Relaxed structures from a DFT study of an adlayer of atomic P on Ni-terminated δ-Ni2Si(100) (axes b < a < c)

They can include metastable forms and reference structures, such as a clean host or a free molecule. Learned potentials proposed many of the starting structures, and made any amorphous part.

A slab (Ni48PSi24), relaxed in rev-vdW-DF2 with the first 32 atoms held:
73
Lattice="10.2355 0 0 -0.551 10.2207 0 0 0 22.5" pbc="T T F"
Ni 0.311 1.679 6
Ni 7.85 4.234 6
Ni 5.154 6.789 6
Ni 2.457 9.344 6
Ni 4.737 0.949 6.646
Ni 2.041 3.504 6.646
Ni 9.58 6.059 6.646
Ni 6.883 8.614 6.646
Si 9.008 0.055 6.872
Si 6.311 2.61 6.872
Si 3.615 5.165 6.872
Si 0.918 7.72 6.872
Si 2.542 1.332 7.232
Si -0.155 3.887 7.232
Si 7.384 6.443 7.232
Si 4.687 8.998 7.232
Ni 8.507 2.226 7.459
Ni 5.81 4.782 7.459
Ni 3.114 7.337 7.459
Ni 0.417 9.892 7.459
Ni 6.777 0.401 8.104
Ni 4.081 2.956 8.104
Ni 1.384 5.511 8.104
Ni 8.923 8.067 8.104
Ni 0.762 2.154 8.508
Ni 8.3 4.709 8.508
Ni 5.604 7.264 8.508
Ni 2.907 9.819 8.508
Ni 9.268 0.329 9.154
Ni 6.571 2.884 9.154
Ni 3.874 5.439 9.154
Ni 1.178 7.994 9.154
Si 9.814 6.306 9.266
Si 5 1.226 9.378
Si 2.309 3.763 9.365
Si 7.127 8.896 9.365
Si 3.37 7.603 9.727
Si 0.669 10.162 9.727
Si 8.755 2.453 9.811
Si 6.023 5.042 9.811
Ni 0.09 4.122 9.932
Ni 7.605 6.7 9.932
Ni 2.782 1.591 9.972
Ni 4.933 9.251 9.972
Ni 7.191 0.853 10.543
Ni 4.509 3.393 10.543
Ni 1.933 5.905 10.556
Ni 9.287 8.636 10.556
Ni 2.505 9.395 11.008
Ni 0.386 1.555 11.146
Ni 7.85 4.233 11.051
Ni 5.026 6.857 11.146
Ni 9.518 5.994 11.484
Si 0.883 7.683 11.509
Ni 4.726 0.936 11.617
Ni 1.988 3.527 11.627
Ni 6.908 8.563 11.627
Ni 8.498 2.166 12.228
Ni 5.75 4.769 12.228
Si 2.527 1.322 12.31
Si 6.256 2.552 12.302
Si -0.188 3.86 12.265
Si 3.498 5.18 12.303
Si 7.359 6.408 12.265
Si 4.678 8.982 12.31
Si 8.478 10.159 12.303
Ni 2.936 7.443 12.546
Ni 0.532 9.72 12.546
Ni 6.785 0.356 12.898
Ni 4.035 2.961 12.898
Ni 1.215 5.655 12.939
Ni 9.075 7.906 12.939
P 0.962 7.766 13.824

A slab (Ni48PSi24), relaxed in rev-vdW-DF2 with the first 32 atoms held:
73
Lattice="10.2355 0 0 -0.551 10.2207 0 0 0 22.5" pbc="T T F"
Ni 0.311 1.679 6
Ni 7.85 4.234 6
Ni 5.154 6.789 6
Ni 2.457 9.344 6
Ni 4.737 0.949 6.646
Ni 2.041 3.504 6.646
Ni 9.58 6.059 6.646
Ni 6.883 8.614 6.646
Si 9.008 0.055 6.872
Si 6.311 2.61 6.872
Si 3.615 5.165 6.872
Si 0.918 7.72 6.872
Si 2.542 1.332 7.232
Si -0.155 3.887 7.232
Si 7.384 6.443 7.232
Si 4.687 8.998 7.232
Ni 8.507 2.226 7.459
Ni 5.81 4.782 7.459
Ni 3.114 7.337 7.459
Ni 0.417 9.892 7.459
Ni 6.777 0.401 8.104
Ni 4.081 2.956 8.104
Ni 1.384 5.511 8.104
Ni 8.923 8.067 8.104
Ni 0.762 2.154 8.508
Ni 8.3 4.709 8.508
Ni 5.604 7.264 8.508
Ni 2.907 9.819 8.508
Ni 9.268 0.329 9.154
Ni 6.571 2.884 9.154
Ni 3.874 5.439 9.154
Ni 1.178 7.994 9.154
Si 4.993 1.218 9.319
Si 2.294 3.781 9.338
Si 9.838 6.332 9.339
Si 7.147 8.882 9.338
Si 8.743 2.468 9.778
Si 6.039 5.031 9.777
Si 3.338 7.581 9.786
Si 0.648 10.131 9.786
Ni 2.78 1.584 9.915
Ni 0.079 4.135 9.935
Ni 7.619 6.689 9.935
Ni 4.926 9.249 9.914
Ni 1.804 5.964 10.539
Ni 9.354 8.508 10.539
Ni 7.216 0.84 10.56
Ni 4.496 3.417 10.559
Ni 0.347 1.711 11.043
Ni 5.179 6.829 11.042
Ni 7.875 4.262 11.059
Ni 2.503 9.397 11.055
Ni 4.73 0.94 11.553
Ni 2.02 3.484 11.572
Ni 9.558 6.038 11.567
Ni 6.862 8.592 11.571
Si 6.318 2.619 11.97
Si 2.504 1.322 12.228
Ni 5.759 4.788 12.25
Si 3.518 5.101 12.244
Ni 3.078 7.317 12.234
Si 4.676 8.96 12.227
Ni 0.395 9.859 12.233
Si 8.395 10.177 12.243
Ni 8.513 2.178 12.25
Si -0.179 3.877 12.263
Si 7.373 6.42 12.263
Si 0.844 7.646 12.27
Ni 1.331 5.477 12.905
Ni 8.888 8.015 12.906
Ni 6.717 0.336 12.958
Ni 4.022 2.893 12.957
P 5.467 1.718 14.001

A slab (Ni48P4Si24), relaxed in rev-vdW-DF2 with the first 32 atoms held:
76
Lattice="10.2355 0 0 -0.551 10.2207 0 0 0 22.5" pbc="T T F"
Ni 0.311 1.679 6
Ni 7.85 4.234 6
Ni 5.154 6.789 6
Ni 2.457 9.344 6
Ni 4.737 0.949 6.646
Ni 2.041 3.504 6.646
Ni 9.58 6.059 6.646
Ni 6.883 8.614 6.646
Si 9.008 0.055 6.872
Si 6.311 2.61 6.872
Si 3.615 5.165 6.872
Si 0.918 7.72 6.872
Si 2.542 1.332 7.232
Si -0.155 3.887 7.232
Si 7.384 6.443 7.232
Si 4.687 8.998 7.232
Ni 8.507 2.226 7.459
Ni 5.81 4.782 7.459
Ni 3.114 7.337 7.459
Ni 0.417 9.892 7.459
Ni 6.777 0.401 8.104
Ni 4.081 2.956 8.104
Ni 1.384 5.511 8.104
Ni 8.923 8.067 8.104
Ni 0.762 2.154 8.508
Ni 8.3 4.709 8.508
Ni 5.604 7.264 8.508
Ni 2.907 9.819 8.508
Ni 9.268 0.329 9.154
Ni 6.571 2.884 9.154
Ni 3.874 5.439 9.154
Ni 1.178 7.994 9.154
Si 4.983 1.208 9.328
Si 2.296 3.773 9.342
Si 9.826 6.319 9.328
Si 7.138 8.883 9.342
Si 8.77 2.473 9.766
Si 6.042 5.057 9.766
Si 3.376 7.583 9.766
Si 0.649 10.168 9.766
Ni 2.775 1.593 9.95
Ni 0.093 4.135 9.95
Ni 7.618 6.703 9.95
Ni 4.935 9.245 9.95
Ni 7.283 0.825 10.553
Ni 4.477 3.484 10.553
Ni 1.889 5.935 10.553
Ni 9.319 8.594 10.553
Ni 7.885 4.27 10.975
Ni 2.491 9.381 10.975
Ni 0.279 1.644 11.138
Ni 5.121 6.755 11.138
Ni 4.684 0.892 11.57
Ni 2.048 3.511 11.593
Ni 9.526 6.003 11.57
Ni 6.89 8.622 11.593
Si 6.255 2.551 11.732
Si 0.862 7.661 11.732
Si 8.972 0.017 12.259
Si 2.494 1.359 12.281
Si -0.125 3.841 12.281
Si 3.579 5.127 12.259
Si 7.336 6.469 12.281
Si 4.717 8.951 12.281
Ni 8.43 2.284 12.426
Ni 5.872 4.708 12.426
Ni 3.036 7.394 12.426
Ni 0.479 9.818 12.426
Ni 6.689 0.413 12.958
Ni 4.098 2.868 12.958
Ni 1.295 5.524 12.958
Ni 8.94 7.979 12.958
P 7.029 3.368 13.88
P 1.635 8.477 13.88
P 5.487 1.74 14.24
P 0.093 6.85 14.24

A slab (Ni48P4Si24), relaxed in rev-vdW-DF2 with the first 32 atoms held:
76
Lattice="10.2355 0 0 -0.551 10.2207 0 0 0 22.5" pbc="T T F"
Ni 0.311 1.679 6
Ni 7.85 4.234 6
Ni 5.154 6.789 6
Ni 2.457 9.344 6
Ni 4.737 0.949 6.646
Ni 2.041 3.504 6.646
Ni 9.58 6.059 6.646
Ni 6.883 8.614 6.646
Si 9.008 0.055 6.872
Si 6.311 2.61 6.872
Si 3.615 5.165 6.872
Si 0.918 7.72 6.872
Si 2.542 1.332 7.232
Si -0.155 3.887 7.232
Si 7.384 6.443 7.232
Si 4.687 8.998 7.232
Ni 8.507 2.226 7.459
Ni 5.81 4.782 7.459
Ni 3.114 7.337 7.459
Ni 0.417 9.892 7.459
Ni 6.777 0.401 8.104
Ni 4.081 2.956 8.104
Ni 1.384 5.511 8.104
Ni 8.923 8.067 8.104
Ni 0.762 2.154 8.508
Ni 8.3 4.709 8.508
Ni 5.604 7.264 8.508
Ni 2.907 9.819 8.508
Ni 9.268 0.329 9.154
Ni 6.571 2.884 9.154
Ni 3.874 5.439 9.154
Ni 1.178 7.994 9.154
Si 4.981 1.213 9.338
Si 9.821 6.305 9.284
Si 2.295 3.768 9.351
Si 7.139 8.889 9.363
Si 3.389 7.602 9.734
Si 0.672 10.177 9.729
Si 8.774 2.47 9.758
Si 6.035 5.067 9.759
Ni 7.617 6.713 9.935
Ni 4.954 9.261 9.948
Ni 2.783 1.602 9.977
Ni 0.093 4.124 9.958
Ni 1.933 5.911 10.546
Ni 7.304 0.825 10.628
Ni 4.476 3.499 10.571
Ni 9.296 8.638 10.589
Ni 7.838 4.24 10.961
Ni 2.512 9.387 11.009
Ni 0.311 1.617 11.167
Ni 5.067 6.754 11.166
Ni 9.514 5.982 11.512
Si 0.886 7.665 11.521
Ni 4.715 0.923 11.595
Ni 2.013 3.548 11.625
Ni 6.912 8.566 11.667
Si 6.255 2.58 11.759
Si 9.076 0.076 12.141
Si 7.371 6.392 12.239
Si 4.652 8.923 12.229
Si 2.478 1.353 12.286
Si -0.147 3.874 12.302
Si 3.531 5.158 12.289
Ni 8.437 2.299 12.457
Ni 5.837 4.733 12.469
Ni 2.966 7.411 12.514
Ni 0.533 9.728 12.511
Ni 4.042 2.902 12.963
Ni 1.234 5.669 12.952
Ni 9.089 7.878 13.037
Ni 6.646 0.289 13.063
P 1.064 7.789 13.826
P 7.083 3.457 13.88
P 7.561 9.17 13.93
P 5.52 1.835 14.164

A slab (Ni48P4Si24), relaxed in rev-vdW-DF2 with the first 32 atoms held:
76
Lattice="10.2355 0 0 -0.551 10.2207 0 0 0 22.5" pbc="T T F"
Ni 0.311 1.679 6
Ni 7.85 4.234 6
Ni 5.154 6.789 6
Ni 2.457 9.344 6
Ni 4.737 0.949 6.646
Ni 2.041 3.504 6.646
Ni 9.58 6.059 6.646
Ni 6.883 8.614 6.646
Si 9.008 0.055 6.872
Si 6.311 2.61 6.872
Si 3.615 5.165 6.872
Si 0.918 7.72 6.872
Si 2.542 1.332 7.232
Si -0.155 3.887 7.232
Si 7.384 6.443 7.232
Si 4.687 8.998 7.232
Ni 8.507 2.226 7.459
Ni 5.81 4.782 7.459
Ni 3.114 7.337 7.459
Ni 0.417 9.892 7.459
Ni 6.777 0.401 8.104
Ni 4.081 2.956 8.104
Ni 1.384 5.511 8.104
Ni 8.923 8.067 8.104
Ni 0.762 2.154 8.508
Ni 8.3 4.709 8.508
Ni 5.604 7.264 8.508
Ni 2.907 9.819 8.508
Ni 9.268 0.329 9.154
Ni 6.571 2.884 9.154
Ni 3.874 5.439 9.154
Ni 1.178 7.994 9.154
Si 4.998 1.214 9.325
Si 2.287 3.763 9.327
Si 9.831 6.334 9.326
Si 7.142 8.886 9.322
Si 6.07 5.04 9.72
Si 3.359 7.609 9.72
Si 8.747 2.491 9.776
Si 0.668 10.147 9.777
Ni 2.797 1.593 9.929
Ni 0.093 4.157 9.929
Ni 7.63 6.694 9.932
Ni 4.926 9.256 9.933
Ni 7.215 0.866 10.558
Ni 4.589 3.403 10.594
Ni 1.804 6.045 10.595
Ni 9.363 8.528 10.558
Ni 5.161 6.796 10.957
Ni 0.364 1.735 11.056
Ni 7.809 4.289 11.108
Ni 2.514 9.305 11.109
Ni 6.842 8.572 11.55
Ni 4.753 0.944 11.575
Ni 2.043 3.507 11.605
Ni 9.574 6.076 11.577
Si 3.596 5.144 11.754
Si 6.324 2.641 12.029
Si 0.949 7.735 12.031
Si 8.382 10.196 12.124
Si 2.531 1.278 12.209
Si -0.209 3.874 12.209
Si 7.344 6.432 12.245
Si 4.678 8.957 12.245
Ni 8.511 2.187 12.261
Ni 0.378 9.895 12.259
Ni 5.739 4.844 12.501
Ni 3.181 7.268 12.501
Ni 6.752 0.299 12.952
Ni 4.001 2.841 13.046
Ni 1.272 5.426 13.047
Ni 8.821 8.037 12.952
P 4.389 5.982 13.921
P 5.511 1.647 14.014
P 0.001 6.871 14.015
P 2.836 4.344 14.132

A slab (Ni48P4Si24), relaxed in rev-vdW-DF2 with the first 32 atoms held:
76
Lattice="10.2355 0 0 -0.551 10.2207 0 0 0 22.5" pbc="T T F"
Ni 0.311 1.679 6
Ni 7.85 4.234 6
Ni 5.154 6.789 6
Ni 2.457 9.344 6
Ni 4.737 0.949 6.646
Ni 2.041 3.504 6.646
Ni 9.58 6.059 6.646
Ni 6.883 8.614 6.646
Si 9.008 0.055 6.872
Si 6.311 2.61 6.872
Si 3.615 5.165 6.872
Si 0.918 7.72 6.872
Si 2.542 1.332 7.232
Si -0.155 3.887 7.232
Si 7.384 6.443 7.232
Si 4.687 8.998 7.232
Ni 8.507 2.226 7.459
Ni 5.81 4.782 7.459
Ni 3.114 7.337 7.459
Ni 0.417 9.892 7.459
Ni 6.777 0.401 8.104
Ni 4.081 2.956 8.104
Ni 1.384 5.511 8.104
Ni 8.923 8.067 8.104
Ni 0.762 2.154 8.508
Ni 8.3 4.709 8.508
Ni 5.604 7.264 8.508
Ni 2.907 9.819 8.508
Ni 9.268 0.329 9.154
Ni 6.571 2.884 9.154
Ni 3.874 5.439 9.154
Ni 1.178 7.994 9.154
Si 4.972 1.196 9.305
Si 9.813 6.306 9.302
Si 2.292 3.768 9.369
Si 7.133 8.879 9.369
Si 8.78 2.48 9.738
Si 6.049 5.068 9.738
Si 3.386 7.59 9.738
Si 0.655 10.177 9.738
Ni 2.773 1.603 9.964
Ni 0.104 4.132 9.964
Ni 7.615 6.714 9.964
Ni 4.945 9.243 9.964
Ni 7.335 0.779 10.599
Ni 4.428 3.533 10.599
Ni 1.942 5.888 10.601
Ni 9.269 8.644 10.601
Ni 7.869 4.253 10.986
Ni 2.475 9.363 10.987
Ni 0.262 1.625 11.207
Ni 5.103 6.738 11.207
Ni 4.687 0.895 11.548
Si 6.265 2.561 11.512
Ni 9.529 6.006 11.547
Si 0.872 7.672 11.509
Ni 2.022 3.478 11.694
Ni 6.858 8.594 11.694
Si 9.034 0.082 12.177
Si 3.641 5.193 12.177
Si 2.507 1.267 12.271
Si 10.023 3.85 12.27
Si 7.35 6.382 12.27
Si 4.624 8.959 12.271
Ni 8.339 2.295 12.508
Ni 5.888 4.618 12.508
Ni 2.943 7.404 12.513
Ni 0.493 9.726 12.513
Ni 6.636 0.474 13.048
Ni 4.161 2.819 13.048
Ni 1.243 5.582 13.048
Ni 9.001 7.93 13.048
P 6.372 2.674 13.815
P 0.98 7.785 13.814
P 2.592 4.085 13.937
P 7.434 9.196 13.938

A slab (Ni48P6Si24), relaxed in rev-vdW-DF2 with the first 32 atoms held:
78
Lattice="10.2355 0 0 -0.551 10.2207 0 0 0 22.5" pbc="T T F"
Ni 0.311 1.679 6
Ni 7.85 4.234 6
Ni 5.154 6.789 6
Ni 2.457 9.344 6
Ni 4.737 0.949 6.646
Ni 2.041 3.504 6.646
Ni 9.58 6.059 6.646
Ni 6.883 8.614 6.646
Si 9.008 0.055 6.872
Si 6.311 2.61 6.872
Si 3.615 5.165 6.872
Si 0.918 7.72 6.872
Si 2.542 1.332 7.232
Si -0.155 3.887 7.232
Si 7.384 6.443 7.232
Si 4.687 8.998 7.232
Ni 8.507 2.226 7.459
Ni 5.81 4.782 7.459
Ni 3.114 7.337 7.459
Ni 0.417 9.892 7.459
Ni 6.777 0.401 8.104
Ni 4.081 2.956 8.104
Ni 1.384 5.511 8.104
Ni 8.923 8.067 8.104
Ni 0.762 2.154 8.508
Ni 8.3 4.709 8.508
Ni 5.604 7.264 8.508
Ni 2.907 9.819 8.508
Ni 9.268 0.329 9.154
Ni 6.571 2.884 9.154
Ni 3.874 5.439 9.154
Ni 1.178 7.994 9.154
Si 5.003 1.23 9.328
Si 2.301 3.779 9.287
Si 9.846 6.34 9.327
Si 7.143 8.889 9.288
Si 8.757 2.5 9.723
Si 6.07 5.046 9.723
Si 3.364 7.61 9.723
Si 0.677 10.156 9.723
Ni 2.803 1.596 9.905
Ni 0.095 4.162 9.905
Ni 7.645 6.706 9.905
Ni 4.936 9.273 9.905
Ni 7.237 0.93 10.633
Ni 4.584 3.445 10.633
Ni 1.845 6.041 10.633
Ni 9.427 8.554 10.633
Ni 0.262 1.627 11.012
Ni 5.103 6.736 11.013
Ni 7.803 4.184 11.127
Ni 2.41 9.294 11.127
Ni 1.971 3.43 11.506
Ni 6.812 8.54 11.506
Ni 4.737 0.949 11.57
Ni 9.58 6.059 11.57
Si 3.514 5.059 11.995
Si 8.357 10.17 11.991
Si 6.313 2.612 12.071
Si 0.92 7.722 12.073
Si 2.517 1.218 12.155
Si 9.968 3.857 12.155
Si 7.36 6.328 12.155
Si 4.574 8.967 12.155
Ni 8.541 2.146 12.528
Ni 5.728 4.811 12.529
Ni 3.147 7.256 12.529
Ni 0.335 9.922 12.528
Ni 6.669 0.182 13.041
Ni 3.868 2.836 13.041
Ni 1.275 5.293 13.041
Ni 8.71 7.947 13.041
P 0.216 1.579 13.596
P 5.059 6.69 13.596
P 1.857 3.31 13.892
P 6.699 8.42 13.893
P 5.436 1.685 14.008
P 0.041 6.795 14.009

A slab (Ni48P6Si24), relaxed in rev-vdW-DF2 with the first 32 atoms held:
78
Lattice="10.2355 0 0 -0.551 10.2207 0 0 0 22.5" pbc="T T F"
Ni 0.311 1.679 6
Ni 7.85 4.234 6
Ni 5.154 6.789 6
Ni 2.457 9.344 6
Ni 4.737 0.949 6.646
Ni 2.041 3.504 6.646
Ni 9.58 6.059 6.646
Ni 6.883 8.614 6.646
Si 9.008 0.055 6.872
Si 6.311 2.61 6.872
Si 3.615 5.165 6.872
Si 0.918 7.72 6.872
Si 2.542 1.332 7.232
Si -0.155 3.887 7.232
Si 7.384 6.443 7.232
Si 4.687 8.998 7.232
Ni 8.507 2.226 7.459
Ni 5.81 4.782 7.459
Ni 3.114 7.337 7.459
Ni 0.417 9.892 7.459
Ni 6.777 0.401 8.104
Ni 4.081 2.956 8.104
Ni 1.384 5.511 8.104
Ni 8.923 8.067 8.104
Ni 0.762 2.154 8.508
Ni 8.3 4.709 8.508
Ni 5.604 7.264 8.508
Ni 2.907 9.819 8.508
Ni 9.268 0.329 9.154
Ni 6.571 2.884 9.154
Ni 3.874 5.439 9.154
Ni 1.178 7.994 9.154
Si 4.996 1.222 9.343
Si 2.288 3.765 9.313
Si 9.838 6.332 9.343
Si 7.13 8.876 9.313
Si 8.751 2.51 9.732
Si 6.081 5.041 9.732
Si 3.358 7.621 9.732
Si 0.687 10.151 9.732
Ni 2.8 1.589 9.942
Ni 0.088 4.159 9.941
Ni 7.642 6.7 9.941
Ni 4.93 9.27 9.941
Ni 7.194 0.944 10.59
Ni 4.6 3.402 10.59
Ni 1.801 6.054 10.59
Ni 9.443 8.512 10.59
Ni 0.326 1.695 10.968
Ni 5.168 6.805 10.968
Ni 7.817 4.199 11.144
Ni 2.424 9.309 11.144
Ni 4.733 0.944 11.614
Ni 2.001 3.462 11.565
Ni 9.575 6.054 11.614
Ni 6.843 8.572 11.565
Si 8.959 0.003 11.761
Si 3.566 5.113 11.761
Si 6.328 2.628 12.108
Si 0.935 7.738 12.109
Si 2.505 1.268 12.224
Si 10.018 3.848 12.224
Si 7.348 6.378 12.224
Si 4.625 8.958 12.224
Ni 8.565 2.138 12.489
Ni 5.718 4.834 12.488
Ni 3.171 7.248 12.489
Ni 0.325 9.945 12.489
Ni 6.72 0.253 13.019
Ni 3.935 2.891 13.019
Ni 1.327 5.363 13.019
Ni 8.778 8.002 13.019
P 9.79 0.881 13.919
P 4.397 5.991 13.919
P 5.359 1.605 13.987
P -0.034 6.715 13.987
P 2.855 4.363 14.226
P 7.697 9.473 14.226

A slab (Ni48P6Si24), relaxed in rev-vdW-DF2 with the first 32 atoms held:
78
Lattice="10.2355 0 0 -0.551 10.2207 0 0 0 22.5" pbc="T T F"
Ni 0.311 1.679 6
Ni 7.85 4.234 6
Ni 5.154 6.789 6
Ni 2.457 9.344 6
Ni 4.737 0.949 6.646
Ni 2.041 3.504 6.646
Ni 9.58 6.059 6.646
Ni 6.883 8.614 6.646
Si 9.008 0.055 6.872
Si 6.311 2.61 6.872
Si 3.615 5.165 6.872
Si 0.918 7.72 6.872
Si 2.542 1.332 7.232
Si -0.155 3.887 7.232
Si 7.384 6.443 7.232
Si 4.687 8.998 7.232
Ni 8.507 2.226 7.459
Ni 5.81 4.782 7.459
Ni 3.114 7.337 7.459
Ni 0.417 9.892 7.459
Ni 6.777 0.401 8.104
Ni 4.081 2.956 8.104
Ni 1.384 5.511 8.104
Ni 8.923 8.067 8.104
Ni 0.762 2.154 8.508
Ni 8.3 4.709 8.508
Ni 5.604 7.264 8.508
Ni 2.907 9.819 8.508
Ni 9.268 0.329 9.154
Ni 6.571 2.884 9.154
Ni 3.874 5.439 9.154
Ni 1.178 7.994 9.154
Si 4.994 1.22 9.278
Si 2.298 3.788 9.301
Si 7.153 8.886 9.301
Si 9.854 6.349 9.358
Si 8.762 2.508 9.694
Si 6.078 5.052 9.694
Si 3.36 7.583 9.776
Si 0.65 10.151 9.776
Ni 2.795 1.588 9.884
Ni 0.09 4.158 9.929
Ni 7.641 6.702 9.929
Ni 4.93 9.264 9.884
Ni 7.303 0.896 10.633
Ni 4.546 3.508 10.633
Ni 1.826 6.023 10.62
Ni 9.411 8.536 10.62
Ni 0.164 1.656 11.089
Ni 7.801 4.182 11.055
Ni 5.14 6.641 11.089
Ni 2.385 9.269 11.123
Ni 4.733 0.944 11.509
Ni 1.989 3.379 11.501
Ni 6.761 8.556 11.5
Ni 9.564 6.043 11.585
Si 6.271 2.567 11.903
Si 2.522 1.184 12.138
Si 3.51 5.029 12.116
Si 4.54 8.97 12.138
Si 8.327 10.164 12.116
Si 9.989 3.896 12.209
Si 7.397 6.352 12.209
Si 0.828 7.625 12.347
Ni 3.109 7.254 12.489
Ni 0.335 9.883 12.49
Ni 8.488 2.236 12.705
Ni 5.82 4.763 12.705
Ni 6.617 0.208 13.04
Ni 3.896 2.785 13.04
Ni 1.337 5.337 12.98
Ni 8.751 8.011 12.981
P 0.259 1.559 13.536
P 5.036 6.731 13.536
P 1.881 3.368 13.885
P 6.756 8.447 13.884
P 6.987 3.323 14.07
P 5.45 1.701 14.227

A slab (Ni48P6Si24), relaxed in rev-vdW-DF2 with the first 32 atoms held:
78
Lattice="10.2355 0 0 -0.551 10.2207 0 0 0 22.5" pbc="T T F"
Ni 0.311 1.679 6
Ni 7.85 4.234 6
Ni 5.154 6.789 6
Ni 2.457 9.344 6
Ni 4.737 0.949 6.646
Ni 2.041 3.504 6.646
Ni 9.58 6.059 6.646
Ni 6.883 8.614 6.646
Si 9.008 0.055 6.872
Si 6.311 2.61 6.872
Si 3.615 5.165 6.872
Si 0.918 7.72 6.872
Si 2.542 1.332 7.232
Si -0.155 3.887 7.232
Si 7.384 6.443 7.232
Si 4.687 8.998 7.232
Ni 8.507 2.226 7.459
Ni 5.81 4.782 7.459
Ni 3.114 7.337 7.459
Ni 0.417 9.892 7.459
Ni 6.777 0.401 8.104
Ni 4.081 2.956 8.104
Ni 1.384 5.511 8.104
Ni 8.923 8.067 8.104
Ni 0.762 2.154 8.508
Ni 8.3 4.709 8.508
Ni 5.604 7.264 8.508
Ni 2.907 9.819 8.508
Ni 9.268 0.329 9.154
Ni 6.571 2.884 9.154
Ni 3.874 5.439 9.154
Ni 1.178 7.994 9.154
Si 4.975 1.204 9.332
Si 2.284 3.766 9.334
Si 7.123 8.864 9.266
Si 9.848 6.333 9.37
Si 8.775 2.518 9.71
Si 6.088 5.051 9.707
Si 0.686 10.16 9.742
Si 3.353 7.609 9.763
Ni 7.652 6.699 9.934
Ni 4.912 9.249 9.949
Ni 2.795 1.591 9.965
Ni 0.102 4.17 9.963
Ni 7.176 0.918 10.524
Ni 4.555 3.442 10.576
Ni 1.801 6.06 10.632
Ni 9.474 8.48 10.596
Ni 0.32 1.75 11.033
Ni 5.178 6.726 11.006
Ni 7.85 4.22 11.054
Ni 2.407 9.331 11.192
Ni 6.836 8.566 11.491
Si 8.967 0.049 11.573
Ni 4.785 0.913 11.63
Ni 2.049 3.496 11.605
Ni 9.533 6.066 11.669
Si 6.317 2.607 11.832
Si 3.611 5.125 11.829
Si 2.522 1.273 12.245
Si -0.194 3.846 12.248
Si 7.345 6.472 12.246
Si 0.912 7.767 12.188
Si 4.699 8.953 12.267
Ni 3.173 7.279 12.485
Ni 0.268 9.985 12.517
Ni 8.538 2.178 12.609
Ni 5.854 4.81 12.637
Ni 6.913 0.219 13.028
Ni 4.021 2.834 13.049
Ni 8.752 8.214 13.038
Ni 1.294 5.395 13.071
P 9.13 0.158 13.857
P 7.096 3.372 13.945
P 4.386 6.024 13.942
P -0.209 6.686 13.955
P 5.601 1.672 14.095
P 2.887 4.351 14.18

A slab (Ni48P8Si24), relaxed in rev-vdW-DF2 with the first 32 atoms held:
80
Lattice="10.2355 0 0 -0.551 10.2207 0 0 0 22.5" pbc="T T F"
Ni 0.311 1.679 6
Ni 7.85 4.234 6
Ni 5.154 6.789 6
Ni 2.457 9.344 6
Ni 4.737 0.949 6.646
Ni 2.041 3.504 6.646
Ni 9.58 6.059 6.646
Ni 6.883 8.614 6.646
Si 9.008 0.055 6.872
Si 6.311 2.61 6.872
Si 3.615 5.165 6.872
Si 0.918 7.72 6.872
Si 2.542 1.332 7.232
Si -0.155 3.887 7.232
Si 7.384 6.443 7.232
Si 4.687 8.998 7.232
Ni 8.507 2.226 7.459
Ni 5.81 4.782 7.459
Ni 3.114 7.337 7.459
Ni 0.417 9.892 7.459
Ni 6.777 0.401 8.104
Ni 4.081 2.956 8.104
Ni 1.384 5.511 8.104
Ni 8.923 8.067 8.104
Ni 0.762 2.154 8.508
Ni 8.3 4.709 8.508
Ni 5.604 7.264 8.508
Ni 2.907 9.819 8.508
Ni 9.268 0.329 9.154
Ni 6.571 2.884 9.154
Ni 3.874 5.439 9.154
Ni 1.178 7.994 9.154
Si 5.001 1.227 9.312
Si 2.301 3.779 9.314
Si 9.843 6.337 9.312
Si 7.143 8.889 9.314
Si 8.757 2.509 9.712
Si 6.079 5.046 9.712
Si 3.363 7.619 9.712
Si 0.685 10.156 9.712
Ni 2.792 1.601 9.92
Ni 0.1 4.152 9.92
Ni 7.634 6.711 9.92
Ni 4.942 9.262 9.92
Ni 7.228 0.951 10.639
Ni 4.606 3.436 10.639
Ni 1.835 6.062 10.639
Ni 9.448 8.547 10.639
Ni 0.263 1.627 11.055
Ni 5.105 6.738 11.055
Ni 7.717 4.094 11.156
Ni 2.324 9.204 11.156
Ni 4.652 0.858 11.531
Ni 9.494 5.969 11.531
Ni 2.019 3.48 11.555
Ni 6.861 8.591 11.555
Si 8.961 0.005 11.885
Si 3.568 5.116 11.884
Si 2.417 1.288 12.172
Si 6.19 2.481 12.177
Si -0.192 3.76 12.172
Si 7.259 6.398 12.172
Si 0.796 7.592 12.177
Si 4.65 8.871 12.172
Ni 8.496 2.174 12.722
Ni 5.758 4.768 12.721
Ni 3.103 7.284 12.721
Ni 0.365 9.879 12.722
Ni 6.596 0.248 13.049
Ni 3.937 2.766 13.049
Ni 1.202 5.358 13.049
Ni 8.78 7.877 13.049
P 7.774 4.154 13.579
P 2.381 9.263 13.579
P 4.588 0.791 13.913
P 9.431 5.902 13.913
P 9.62 0.701 14.103
P 4.227 5.811 14.102
P 2.699 4.198 14.256
P 7.542 9.309 14.256
